Relaxed point defects in ZrHo2Ru2Si3 (Cmcm)

Each is one defect in a periodic cell, named by the atoms that it adds and removes. Nearby atoms may have rearranged, and its site needn't be the most stable one. Unless it was free, the lattice is the bulk crystal's, which may come from another functional.

One Ho vacancy (Ho19Ru20Si30Zr10), relaxed in r2SCAN:
79
Lattice="0 -10.553 0 -10.305 5.2765 0 0 0 -13.359" pbc="T T T"
Si 0 -9.34 -12.843
Si -6.208 -3.997 -12.775
Si -2.029 -4.045 -12.811
Si -8.276 1.231 -12.811
Si -4.097 1.28 -12.775
Ru -4.102 -3.028 -12.251
Ru 0 -2.978 -12.258
Ru -6.203 2.248 -12.251
Ru -2.027 -8.272 -12.244
Ru -8.278 -2.996 -12.244
Ho -4.172 -6.058 -11.811
Ho -8.246 -6.045 -11.795
Ho -6.133 -0.781 -11.811
Ho -2.059 -0.768 -11.795
Zr 0 -8.826 -10.109
Si -6.2 -7.112 -10.005
Si -2.082 -7.052 -10.048
Zr -6.182 -3.659 -9.986
Zr -2.087 -3.713 -10.037
Si 0 -1.92 -10.017
Si -8.223 -1.775 -10.048
Si -4.105 -1.835 -10.005
Zr -8.218 1.564 -10.037
Zr -4.123 1.618 -9.986
Ho 0 -6.052 -8.251
Ho -8.27 -6.055 -8.23
Ho -4.11 -6.052 -8.234
Ho -6.195 -0.775 -8.234
Ho -2.035 -0.778 -8.23
Ru -2.079 -8.28 -7.79
Ru -8.227 -3.003 -7.79
Ru -4.127 -3.015 -7.78
Ru 0 -3.024 -7.78
Ru -6.178 2.262 -7.78
Si 0 -9.282 -7.285
Si -6.182 -4.05 -7.218
Si -2.063 -4.043 -7.24
Si -8.242 1.233 -7.24
Si -4.123 1.227 -7.218
Si -6.19 -6.508 -6.129
Si -2.062 -6.518 -6.111
Si -8.243 -1.241 -6.111
Si -4.115 -1.231 -6.129
Si 0 -1.246 -6.113
Ru -4.132 -7.539 -5.576
Ru 0 -7.54 -5.58
Ru -6.173 -2.263 -5.576
Ru -2.06 -2.267 -5.571
Ru -8.245 3.01 -5.571
Ho -8.264 -4.487 -5.14
Ho -4.114 -4.505 -5.127
Ho 0 -4.506 -5.127
Ho -6.191 0.771 -5.127
Ho -2.041 0.79 -5.14
Si 0 -8.695 -3.333
Zr -6.186 -6.891 -3.342
Zr -2.075 -6.875 -3.31
Si -6.185 -3.454 -3.342
Si -2.058 -3.468 -3.326
Zr -8.23 -1.599 -3.31
Zr -4.119 -1.615 -3.342
Zr 0 -1.627 -3.319
Si -8.247 1.808 -3.326
Si -4.12 1.823 -3.342
Ho -8.231 -4.507 -1.549
Ho -4.128 -4.494 -1.525
Ho 0 -4.53 -1.477
Ho -6.178 0.782 -1.525
Ho -2.074 0.769 -1.549
Ru 0 -7.559 -1.1
Ru -4.107 -7.52 -1.11
Ru -6.198 -2.244 -1.11
Ru -2.059 -2.248 -1.106
Ru -8.246 3.029 -1.106
Si -6.185 -6.522 -0.559
Si -4.12 -1.245 -0.559
Si -2.021 -6.492 -0.493
Si -8.284 -1.216 -0.493
Si 0 -1.225 -0.531

One Zr vacancy (Ho20Ru20Si30Zr9), relaxed in r2SCAN:
79
Lattice="0 -10.553 0 -10.305 5.2765 0 0 0 -13.359" pbc="T T T"
Si -6.152 -4.06 -12.825
Si -2.042 -4.039 -12.789
Si -8.263 1.237 -12.789
Si -4.153 1.216 -12.825
Si 0 -9.204 -12.699
Ru -2.113 -8.277 -12.326
Ru -8.192 -3.001 -12.326
Ru 0 -3.013 -12.26
Ru -4.102 -3.006 -12.217
Ru -6.203 2.271 -12.217
Ho 0 -6.162 -11.759
Ho -4.037 -6.089 -11.794
Ho -8.299 -5.972 -11.778
Ho -6.268 -0.812 -11.794
Ho -2.006 -0.696 -11.778
Si -1.966 -7.6 -10.019
Si -6.16 -6.89 -10.019
Zr -5.937 -3.725 -10.019
Zr -2.233 -3.542 -10.019
Si -8.339 -2.324 -10.019
Si 0 -1.985 -10.019
Si -4.145 -1.614 -10.019
Zr -4.368 1.551 -10.019
Zr -8.072 1.734 -10.019
Ho 0 -6.162 -8.279
Ho -8.299 -5.972 -8.261
Ho -2.006 -0.696 -8.261
Ho -4.037 -6.089 -8.244
Ho -6.268 -0.812 -8.244
Ru -4.102 -3.006 -7.822
Ru 0 -3.013 -7.778
Ru -6.203 2.271 -7.822
Ru -2.113 -8.277 -7.713
Ru -8.192 -3.001 -7.713
Si 0 -9.204 -7.34
Si -6.152 -4.06 -7.213
Si -2.042 -4.039 -7.25
Si -8.263 1.237 -7.25
Si -4.153 1.216 -7.213
Si -6.182 -6.497 -6.151
Si -4.123 -1.22 -6.151
Si -2.057 -6.49 -6.099
Si -8.248 -1.214 -6.099
Si 0 -1.249 -6.129
Ru -4.129 -7.531 -5.561
Ru 0 -7.529 -5.577
Ru -6.176 -2.254 -5.561
Ru -2.064 -2.254 -5.595
Ru -8.241 3.023 -5.595
Ho -8.256 -4.505 -5.134
Ho -4.1 -4.489 -5.139
Ho 0 -4.483 -5.134
Ho -6.205 0.788 -5.139
Ho -2.049 0.772 -5.134
Si 0 -8.724 -3.34
Zr -6.165 -6.865 -3.34
Zr -2.078 -6.892 -3.34
Si -6.172 -3.473 -3.34
Si -2.058 -3.407 -3.34
Zr -8.227 -1.616 -3.34
Zr -4.14 -1.588 -3.34
Zr 0 -1.562 -3.34
Si -4.133 1.803 -3.34
Si -8.247 1.869 -3.34
Ho -8.256 -4.505 -1.545
Ho -4.1 -4.489 -1.54
Ho 0 -4.483 -1.546
Ho -6.205 0.788 -1.54
Ho -2.049 0.772 -1.545
Ru -4.129 -7.531 -1.119
Ru 0 -7.529 -1.103
Ru -6.176 -2.254 -1.119
Ru -2.064 -2.254 -1.085
Ru -8.241 3.023 -1.085
Si -2.057 -6.49 -0.58
Si -8.248 -1.214 -0.58
Si 0 -1.249 -0.55
Si -6.182 -6.497 -0.529
Si -4.123 -1.22 -0.529

One Ru vacancy (Ho20Ru19Si30Zr10), relaxed in r2SCAN:
79
Lattice="0 -10.553 0 -10.305 5.2765 0 0 0 -13.359" pbc="T T T"
Si 0 -9.306 -12.806
Si -6.183 -4.033 -12.799
Si -2.062 -4.04 -12.794
Si -8.243 1.237 -12.794
Si -4.122 1.243 -12.799
Ru -2.062 -8.284 -12.263
Ru -8.243 -3.008 -12.263
Ru -4.121 -3.009 -12.255
Ru -6.184 2.267 -12.255
Ru 0 -3.015 -12.249
Ho -8.237 -6.052 -11.813
Ho 0 -6.055 -11.803
Ho -4.132 -6.046 -11.811
Ho -6.173 -0.769 -11.811
Ho -2.068 -0.775 -11.813
Zr 0 -8.965 -10.015
Si -6.179 -7.106 -10.016
Si -2.066 -7.104 -10.032
Zr -6.188 -3.671 -10.021
Zr -2.05 -3.665 -10.006
Si -8.239 -1.828 -10.032
Si -4.126 -1.83 -10.016
Si 0 -1.813 -10.023
Zr -8.255 1.611 -10.006
Zr -4.117 1.606 -10.021
Ho -8.252 -6.059 -8.217
Ho -4.097 -6.079 -8.205
Ho 0 -6.114 -8.174
Ho -6.208 -0.802 -8.205
Ho -2.053 -0.782 -8.217
Ru -2.096 -8.31 -7.82
Ru -8.209 -3.033 -7.82
Ru -4.112 -3.011 -7.781
Ru 0 -3.008 -7.78
Ru -6.193 2.265 -7.781
Si 0 -9.261 -7.284
Si -6.158 -4.064 -7.24
Si -2.046 -4.055 -7.236
Si -8.259 1.221 -7.236
Si -4.147 1.213 -7.24
Si -1.996 -6.552 -6.089
Si -6.176 -6.52 -6.119
Si -8.309 -1.275 -6.089
Si -4.129 -1.243 -6.119
Si 0 -1.223 -6.104
Ru -4.087 -7.56 -5.575
Ru -6.218 -2.283 -5.575
Ru -2.062 -2.262 -5.577
Ru -8.243 3.014 -5.577
Ho -8.289 -4.454 -5.148
Ho -4.097 -4.506 -5.142
Ho 0 -4.528 -5.116
Ho -6.208 0.77 -5.142
Ho -2.016 0.822 -5.148
Zr -6.168 -6.878 -3.353
Si -6.164 -3.496 -3.352
Zr -4.137 -1.601 -3.353
Si -4.141 1.781 -3.352
Si 0 -8.723 -3.27
Zr -2.136 -6.884 -3.29
Si -2.055 -3.435 -3.336
Zr -8.169 -1.607 -3.29
Zr 0 -1.588 -3.334
Si -8.25 1.841 -3.336
Ho 0 -4.507 -1.556
Ho -8.234 -4.507 -1.545
Ho -4.116 -4.491 -1.539
Ho -6.189 0.786 -1.539
Ho -2.071 0.77 -1.545
Ru -4.109 -7.529 -1.109
Ru 0 -7.508 -1.097
Ru -6.196 -2.253 -1.109
Ru -2.059 -2.263 -1.096
Ru -8.246 3.013 -1.096
Si -6.179 -6.519 -0.569
Si -4.126 -1.242 -0.569
Si 0 -1.236 -0.555
Si -2.06 -6.489 -0.527
Si -8.245 -1.213 -0.527

One Si vacancy (Ho20Ru20Si29Zr10), relaxed in r2SCAN:
79
Lattice="0 -10.553 0 -10.305 5.2765 0 0 0 -13.359" pbc="T T T"
Si -6.187 -4.063 -12.819
Si -2.065 -4.056 -12.788
Si -8.24 1.22 -12.788
Si -4.118 1.213 -12.819
Ru -4.131 -3.028 -12.263
Ru 0 -3.017 -12.262
Ru -6.174 2.249 -12.263
Ru -2.088 -8.347 -12.091
Ru -8.217 -3.071 -12.091
Ho -8.251 -6.091 -11.822
Ho -4.091 -6.084 -11.82
Ho 0 -6.047 -11.846
Ho -6.214 -0.807 -11.82
Ho -2.054 -0.814 -11.822
Zr 0 -8.923 -10.244
Si -6.175 -7.137 -10.024
Si -2.04 -7.046 -9.962
Zr -2.082 -3.695 -10
Zr -6.26 -3.645 -10.048
Si -4.13 -1.861 -10.024
Si 0 -1.884 -10.025
Si -8.265 -1.769 -9.962
Zr -8.223 1.581 -10
Zr -4.045 1.632 -10.048
Ho -8.244 -6.045 -8.268
Ho -2.061 -0.769 -8.268
Ho -4.141 -6.051 -8.22
Ho 0 -6.053 -8.201
Ho -6.164 -0.775 -8.22
Ru -2.084 -8.275 -7.776
Ru -8.222 -2.999 -7.776
Ru -4.106 -3.02 -7.785
Ru 0 -3.025 -7.79
Ru -6.199 2.257 -7.785
Si 0 -9.277 -7.335
Si -6.171 -4.032 -7.25
Si -4.134 1.245 -7.25
Si -2.057 -4.053 -7.222
Si -8.249 1.223 -7.222
Si 0 -1.237 -6.159
Si -6.182 -6.523 -6.129
Si -2.064 -6.519 -6.113
Si -8.241 -1.243 -6.113
Si -4.123 -1.247 -6.129
Ru 0 -7.559 -5.621
Ru -4.125 -7.549 -5.572
Ru -6.18 -2.273 -5.572
Ru -2.057 -2.257 -5.596
Ru -8.248 3.019 -5.596
Ho -8.236 -4.517 -5.172
Ho -2.069 0.76 -5.172
Ho -4.127 -4.506 -5.127
Ho 0 -4.501 -5.111
Ho -6.178 0.771 -5.127
Si 0 -8.805 -3.438
Si -2.065 -3.403 -3.361
Zr 0 -1.546 -3.367
Si -8.24 1.874 -3.361
Zr -6.147 -6.882 -3.339
Zr -2.025 -6.924 -3.331
Si -6.204 -3.495 -3.333
Zr -8.28 -1.647 -3.331
Zr -4.158 -1.606 -3.339
Si -4.101 1.781 -3.333
Ho 0 -4.475 -1.567
Ho -4.114 -4.51 -1.543
Ho -6.191 0.766 -1.543
Ru 0 -7.317 -1.435
Ho -8.369 -4.437 -1.446
Ho -1.936 0.84 -1.446
Ru -4.122 -7.544 -1.121
Ru -6.183 -2.268 -1.121
Ru -2.093 -2.315 -1.109
Ru -8.212 2.961 -1.109
Si 0 -1.323 -0.635
Si -2.045 -6.612 -0.49
Si -6.19 -6.509 -0.549
Si -8.26 -1.336 -0.49
Si -4.115 -1.233 -0.549
